Relaxed surfaces of KAg2Se2 (I4/mmm)

Miller indices refer to the conventional cell with roughly a = 4.3 Å, c = 13.0 Å. A slab's termination, or an adsorbate's site, needn't be the most stable one. Unless it was free, the lattice is the bulk crystal's, which may come from another functional.

A (001) slab with CO2H added as an adsorbate (8 Ag, 1 C, 1 H, 4 K, 2 O and 8 Se atoms), relaxed in r2SCAN with the first 11 atoms held:
24
Lattice="6.1201 0 0 0 6.1201 0 0 0 28.811" pbc="T T F"
K 0 0 7.265
Se 3.06 0 8.515
Se 0 3.06 8.515
Ag 1.564 1.564 10.055
Ag 4.556 1.564 10.055
Ag 1.564 4.556 10.055
Ag 4.556 4.556 10.055
Se 0 0 11.776
Se 3.06 3.06 11.87
K 3.06 0 13.155
K 0 3.06 13.155
Se 5.954 0.004 14.85
Se 3.052 3.062 15.054
Ag 1.217 1.602 16.309
Ag 1.263 4.567 16.328
Ag 4.447 4.58 16.724
Ag 4.414 1.559 16.761
Se 0.15 3.068 18.207
Se 3.366 0.017 18.657
H 5.86 1.035 19.292
K 2.935 3.094 19.892
O 5.83 0.393 20.04
C 4.72 5.792 20.044
O 4.517 4.965 20.903

A (001) slab with CO2H added as an adsorbate (8 Ag, 1 C, 1 H, 4 K, 2 O and 8 Se atoms), relaxed in r2SCAN with the first 11 atoms held:
24
Lattice="6.1201 0 0 0 6.1201 0 0 0 28.811" pbc="T T F"
K 0 0 7.265
Se 3.06 0 8.515
Se 0 3.06 8.515
Ag 1.564 1.564 10.055
Ag 4.556 1.564 10.055
Ag 1.564 4.556 10.055
Ag 4.556 4.556 10.055
Se 0 0 11.776
Se 3.06 3.06 11.87
K 3.06 0 13.155
K 0 3.06 13.155
Se 5.978 0 14.817
Se 3.051 3.06 15.064
Ag 1.218 1.59 16.322
Ag 1.218 4.53 16.322
Ag 4.452 1.543 16.732
Ag 4.452 4.577 16.732
Se 0.133 3.06 18.222
Se 3.254 0 18.567
H 5.969 0 18.976
O 5.767 0 19.927
K 2.937 3.06 19.927
C 4.452 0 20.129
O 3.991 0 21.243

A (001) slab (8 Ag, 4 K and 8 Se atoms), relaxed in r2SCAN with the first 11 atoms held:
20
Lattice="6.1201 0 0 0 6.1201 0 0 0 28.811" pbc="T T F"
K 0 0 7.265
Se 3.06 0 8.515
Se 0 3.06 8.515
Ag 1.564 1.564 10.055
Ag 4.556 1.564 10.055
Ag 1.564 4.556 10.055
Ag 4.556 4.556 10.055
Se 0 0 11.776
Se 3.06 3.06 11.87
K 3.06 0 13.155
K 0 3.06 13.155
Se 0.001 0 14.464
Se 3.06 3.06 14.553
Ag 1.496 1.498 16.268
Ag 4.623 1.502 16.265
Ag 1.499 4.621 16.265
Ag 4.625 4.621 16.266
Se 3.063 0.001 17.806
Se 0.001 3.061 17.811
K 3.063 3.061 19.061

A (001) slab with CO2H added as an adsorbate (8 Ag, 1 C, 1 H, 4 K, 2 O and 8 Se atoms), relaxed in r2SCAN with the first 11 atoms held:
24
Lattice="6.1201 0 0 0 6.1201 0 0 0 28.811" pbc="T T F"
K 0 0 7.265
Se 3.06 0 8.515
Se 0 3.06 8.515
Ag 1.564 1.564 10.055
Ag 4.556 1.564 10.055
Ag 1.564 4.556 10.055
Ag 4.556 4.556 10.055
Se 0 0 11.776
Se 3.06 3.06 11.87
K 3.06 0 13.155
K 0 3.06 13.155
Se 0.034 0.048 14.248
Se 3.091 3.097 14.331
Ag 4.486 4.86 16.002
Ag 1.827 1.426 16.082
Se 5.822 2.735 16.846
Ag 1.585 4.354 17.06
Se 3.148 0.048 17.797
Ag 5.967 0.376 18.024
K 4.329 3.334 19.69
O 5.964 5.363 20.055
O 5.652 1.376 20.654
C 5.822 0.172 20.904
H 5.854 5.979 21.968
